Relaxed structures from a DFT study of the aqueous cleavage of the Si-Ge bond of SiH3-GeH3 (a cluster model of SiGe) by HF; 3 further explicit waters

They can include metastable forms and fragments. Learned potentials proposed many of the starting structures.

The reactants' complex (1 F, 1 Ge, 13 H, 3 O and 1 Si atoms, singlet), relaxed in B3LYP-D4 in a continuum of water:
19
pbc="F F F"
Si -1.886 0.853 1.002
Ge -0.903 -0.873 2.329
F 1.439 2.056 -1.459
O 0.893 -1.677 -0.972
O 0.021 0.106 -2.886
O 2.111 0.41 0.176
H -3.337 0.588 0.818
H -1.73 2.17 1.675
H -1.245 0.923 -0.333
H -0.918 -2.218 1.572
H -1.686 -1.055 3.646
H 0.56 -0.538 2.685
H 0.421 -0.031 -3.759
H 0.501 -1.136 -1.701
H 0.139 -2.007 -0.46
H 1.664 -0.426 -0.145
H 0.488 0.881 -2.512
H 1.743 0.582 1.058
H 1.725 1.393 -0.734

The products' complex (1 F, 1 Ge, 13 H, 3 O and 1 Si atoms, singlet), relaxed in B3LYP-D4 in a continuum of water:
19
pbc="F F F"
Si -1.012 -1.869 -0.945
Ge -1.366 2.233 0.696
F -2.362 -1.477 -1.866
O 1.697 -0.142 1.432
O 1.928 1.299 -0.905
O 0.771 -2.432 0.361
H -0.019 -0.987 -1.589
H -1.507 -1.478 0.386
H -0.921 -3.31 -1.251
H -1.571 1.429 -0.598
H -2.64 3.039 1.009
H -0.181 3.199 0.515
H 1.153 -1.614 0.786
H 0.963 0.252 1.929
H -1.072 1.271 1.86
H 1.345 0.825 -1.52
H 1.505 2.166 -0.796
H 1.785 0.427 0.628
H 1.504 -2.831 -0.134

An intermediate (1 F, 1 Ge, 13 H, 3 O and 1 Si atoms, singlet), relaxed in B3LYP-D4 in a continuum of water:
19
pbc="F F F"
Si 0.749 -1.218 -0.836
Ge -0.71 -2.677 0.629
F 1.785 -0.074 -1.866
O -0.869 2.299 -0.07
O 1.392 2.377 -1.083
O -0.877 0.871 2.041
H 1.429 -0.673 0.37
H -0.46 -0.549 -1.386
H 1.342 -2.373 -1.558
H -0.031 -3.708 1.598
H -1.824 -3.555 -0.042
H -1.579 -1.846 1.655
H 0.107 2.334 -0.521
H 1.418 2.988 -1.837
H -0.855 1.694 0.77
H 1.599 1.472 -1.448
H -1.48 1.892 -0.71
H 0.017 0.801 2.415
H -1.151 -0.052 1.879

An intermediate (1 F, 1 Ge, 13 H, 3 O and 1 Si atoms, singlet), relaxed in B3LYP-D4 in a continuum of water:
19
pbc="F F F"
Si -0.538 -1.395 -1.764
Ge -0.979 -1.28 1.86
F -0.106 -1.026 -3.31
O 2.832 0.504 0.144
O -0.727 2.633 -0.495
O 0.67 1.373 1.298
H -1.387 -0.267 -1.337
H -1.261 -2.677 -1.875
H 0.74 -1.492 -1.035
H -2.487 -1.377 2.352
H -0.451 -2.565 2.633
H -1.229 -2.036 0.466
H -1.315 3.306 -0.115
H 2.606 -0.274 -0.393
H 0.116 0.5 1.559
H -1.32 2.005 -0.939
H 3.207 1.141 -0.487
H 0.113 1.874 0.607
H 1.517 1.051 0.833
